Relaxed point defects in NbHf4NC4 (Cm)

Each is one defect in a periodic cell, named by the atoms that it adds and removes. Nearby atoms may have rearranged, and its site needn't be the most stable one. Unless it was free, the lattice is the bulk crystal's, which may come from another functional.

Zn in place of one Nb atom (C32Hf32N8Nb7Zn), relaxed in PBEsol:
80
Lattice="-0.0351 0 10.1956 -5.084 -9.0859 -5.0986 0.0703 -18.1717 -20.3911" pbc="T T T"
Hf -3.935 -24.995 -23.501
Hf -2.931 -22.714 -21.437
Nb -5.015 -24.996 -20.397
C -4.965 -22.715 -20.408
Hf -1.898 -20.434 -19.394
C -3.968 -24.985 -18.366
Hf -3.948 -22.719 -18.379
C -3.97 -20.446 -18.372
Hf -0.871 -18.172 -17.367
N -2.933 -22.709 -16.331
Hf -2.953 -20.439 -16.345
N -2.938 -18.172 -16.331
C -4.974 -24.892 -15.312
Nb -5.04 -22.684 -15.297
C -4.982 -20.449 -15.311
Nb -5.034 -18.172 -15.294
C -1.909 -20.446 -14.32
Hf -1.922 -18.172 -14.302
C -1.909 -15.897 -14.32
C -3.983 -22.714 -13.273
Hf -3.956 -20.438 -13.282
C -3.969 -18.172 -13.284
Hf -3.956 -15.906 -13.282
C -0.933 -18.172 -12.277
Hf -0.888 -15.915 -12.228
C -0.92 -13.626 -12.233
N -2.949 -20.445 -11.228
Hf -2.935 -18.172 -11.233
N -2.949 -15.898 -11.228
Hf -2.967 -13.63 -11.241
Nb -5.052 -20.437 -10.2
C -5 -18.172 -10.215
Nb -5.052 -15.907 -10.2
C -5 -13.629 -10.212
Zn -0.09 -18.172 -10.125
C -2.017 -18.172 -9.176
Hf -1.933 -15.91 -9.198
C -1.929 -13.623 -9.219
Hf -1.94 -11.348 -9.185
Hf -4.007 -18.172 -8.181
C -4.005 -15.897 -8.176
Hf -3.983 -13.624 -8.183
C -4.003 -11.358 -8.171
C -0.933 -15.902 -7.141
Hf -0.918 -13.629 -7.144
C -0.927 -11.359 -7.133
Hf -0.895 -9.086 -7.147
N -2.885 -9.086 -6.178
Hf -2.988 -15.905 -6.15
N -2.969 -13.634 -6.136
Hf -2.992 -11.337 -6.14
C -5.017 -15.895 -5.116
Nb -5.075 -13.66 -5.102
C -5.009 -11.451 -5.117
Hf -1.96 -13.628 -4.097
C -1.951 -11.358 -4.124
Hf -1.983 -9.086 -4.11
C -1.951 -6.814 -4.124
C -4.018 -13.629 -3.077
Hf -4.005 -11.348 -3.11
C -3.994 -9.086 -3.039
Hf -0.947 -11.352 -2.046
C -0.959 -9.086 -2.036
Hf -0.947 -6.82 -2.046
C -0.955 -4.546 -2.037
N -2.991 -11.357 -1.034
Hf -3.007 -9.086 -1.034
N -2.991 -6.815 -1.034
Nb -5.085 -11.348 -0.006
C -5.037 -9.086 -0.016
C -1.961 -9.086 0.981
Hf -1.975 -6.824 1.011
C -1.965 -4.549 0.976
Hf -4.017 -9.086 2.034
C -0.962 -6.813 3.062
Hf -0.953 -4.543 3.051
C -0.968 -2.27 3.055
Hf -3.027 -6.835 4.055
Hf -1.996 -4.544 6.098
Hf -0.958 -2.256 8.163
